Relaxed surfaces of FeNi2P (I-4)

Miller indices refer to the conventional cell with roughly a = 8.9 Å, c = 4.4 Å. A slab's termination, or an adsorbate's site, needn't be the most stable one. Unless it was free, the lattice is the bulk crystal's, which may come from another functional.

A (110) slab (8 Fe, 16 Ni and 8 P atoms, net moment 21 μB), relaxed in RPBE:
32
Lattice="4.4794 0 0 2.2397 6.4026 0 0 0 25.6195" pbc="T T F"
Ni 4.595 2.272 7.281
Ni 3.395 6.228 7.335
P 2.344 1.656 7.396
Ni 2.257 3.873 7.572
P 4.513 4.407 7.83
Fe 5.735 6.302 8.4
Ni 3.296 2.461 9.383
Fe 0.984 1.218 9.483
Fe 3.25 5.208 9.733
Ni 5.517 3.925 9.877
Fe 3.44 0.161 10.789
P 2.14 2.142 11.207
P 4.516 4.843 11.731
Ni 4.371 2.529 11.751
Ni 1.107 0.315 12.108
Ni 2.299 4.265 12.097
Ni 2.299 2.138 13.523
Ni 5.586 6.088 13.511
P 4.516 1.559 13.888
Ni 4.371 3.874 13.868
P 2.14 4.26 14.413
Fe 3.44 6.241 14.831
Ni 1.038 2.477 15.743
Fe 3.25 1.195 15.886
Fe 5.463 5.185 16.137
Ni 3.296 3.941 16.237
Fe 1.255 0.1 17.219
P 4.513 1.996 17.79
Ni 2.257 2.53 18.048
P 2.344 4.746 18.224
Ni 3.395 0.174 18.285
Ni 4.595 4.131 18.339

A (110) slab with N added as an adsorbate (16 Fe, 1 N, 32 Ni and 16 P atoms, net moment 41.5 μB), relaxed in RPBE with the first 44 atoms held:
65
Lattice="2.2397 6.4026 0 -8.9587 0 0 0 0 25.6195" pbc="T T F"
Ni -4.364 2.272 6.031
Ni 0.115 2.272 6.031
P -6.615 1.656 6.146
P -2.135 1.656 6.146
Ni -5.564 6.228 6.085
Ni -1.085 6.228 6.085
Ni -6.701 3.873 6.322
Ni -2.222 3.873 6.322
P -4.446 4.407 6.58
P 0.034 4.407 6.58
Fe -3.224 6.302 7.15
Fe 1.255 6.302 7.15
Ni -5.663 2.461 8.133
Ni -1.183 2.461 8.133
Fe -7.975 1.218 8.233
Fe -3.495 1.218 8.233
Fe -5.709 5.208 8.483
Fe -1.23 5.208 8.483
Ni -3.442 3.925 8.627
Ni 1.038 3.925 8.627
Fe -5.519 0.161 9.539
Fe -1.04 0.161 9.539
P -6.819 2.142 9.957
P -2.34 2.142 9.957
Ni -4.588 2.529 10.501
Ni -0.109 2.529 10.501
P -4.443 4.843 10.481
P 0.036 4.843 10.481
Ni -6.66 4.265 10.847
Ni -2.181 4.265 10.847
Ni -7.852 0.315 10.858
Ni -3.372 0.315 10.858
Ni -6.66 2.138 12.273
Ni -2.181 2.138 12.273
Ni -3.372 6.088 12.261
Ni 1.107 6.088 12.261
P -4.443 1.559 12.638
P 0.036 1.559 12.638
Ni -4.588 3.874 12.618
Ni -0.109 3.874 12.618
P -6.819 4.26 13.163
P -2.34 4.26 13.163
Fe -5.519 6.241 13.581
Fe -1.04 6.241 13.581
Ni -7.917 2.489 14.47
Ni -3.48 2.463 14.5
Fe -1.256 1.192 14.59
Fe -5.74 1.175 14.652
Fe -3.482 5.173 14.87
Fe 0.976 5.202 14.875
Ni -1.172 3.902 15
Ni -5.663 3.975 15.029
Fe -7.811 0.209 15.945
Fe -3.374 0.059 15.987
P -0.047 2.079 16.453
P -4.528 1.895 16.575
Ni -2.295 2.471 16.778
Ni -6.708 2.567 16.797
Ni -1.184 0.204 16.959
P -2.083 4.679 16.968
P -6.651 4.782 17.026
Ni -4.258 4.019 17.143
Ni 0.123 4.159 17.149
Ni -5.714 0.036 17.159
N -5.214 5.63 17.581

A (110) slab with O added as an adsorbate (16 Fe, 32 Ni, 1 O and 16 P atoms, net moment 42.3 μB), relaxed in RPBE with the first 44 atoms held:
65
Lattice="2.2397 6.4026 0 -8.9587 0 0 0 0 25.6195" pbc="T T F"
Ni -4.364 2.272 6.031
Ni 0.115 2.272 6.031
P -6.615 1.656 6.146
P -2.135 1.656 6.146
Ni -5.564 6.228 6.085
Ni -1.085 6.228 6.085
Ni -6.701 3.873 6.322
Ni -2.222 3.873 6.322
P -4.446 4.407 6.58
P 0.034 4.407 6.58
Fe -3.224 6.302 7.15
Fe 1.255 6.302 7.15
Ni -5.663 2.461 8.133
Ni -1.183 2.461 8.133
Fe -7.975 1.218 8.233
Fe -3.495 1.218 8.233
Fe -5.709 5.208 8.483
Fe -1.23 5.208 8.483
Ni -3.442 3.925 8.627
Ni 1.038 3.925 8.627
Fe -5.519 0.161 9.539
Fe -1.04 0.161 9.539
P -6.819 2.142 9.957
P -2.34 2.142 9.957
Ni -4.588 2.529 10.501
Ni -0.109 2.529 10.501
P -4.443 4.843 10.481
P 0.036 4.843 10.481
Ni -6.66 4.265 10.847
Ni -2.181 4.265 10.847
Ni -7.852 0.315 10.858
Ni -3.372 0.315 10.858
Ni -6.66 2.138 12.273
Ni -2.181 2.138 12.273
Ni -3.372 6.088 12.261
Ni 1.107 6.088 12.261
P -4.443 1.559 12.638
P 0.036 1.559 12.638
Ni -4.588 3.874 12.618
Ni -0.109 3.874 12.618
P -6.819 4.26 13.163
P -2.34 4.26 13.163
Fe -5.519 6.241 13.581
Fe -1.04 6.241 13.581
Ni -7.922 2.48 14.454
Ni -3.441 2.479 14.475
Fe -5.722 1.195 14.611
Fe -1.247 1.188 14.635
Ni -5.63 3.902 14.948
Fe -3.502 5.191 14.892
Ni -1.156 3.967 15.03
Fe 1.042 5.18 14.994
Fe -3.243 0.146 15.949
Fe -7.812 0.114 15.959
P -0.049 2.15 16.433
P -4.515 2.059 16.499
Ni -6.771 2.639 16.74
Ni -2.339 2.619 16.79
Ni -5.64 0.249 17.001
P -2.209 4.824 16.996
Ni -1.125 0.369 17.134
Ni -4.439 4.191 17.128
P -6.584 4.816 17.128
Ni 0.002 4.222 17.234
O 1.399 5.255 18.403
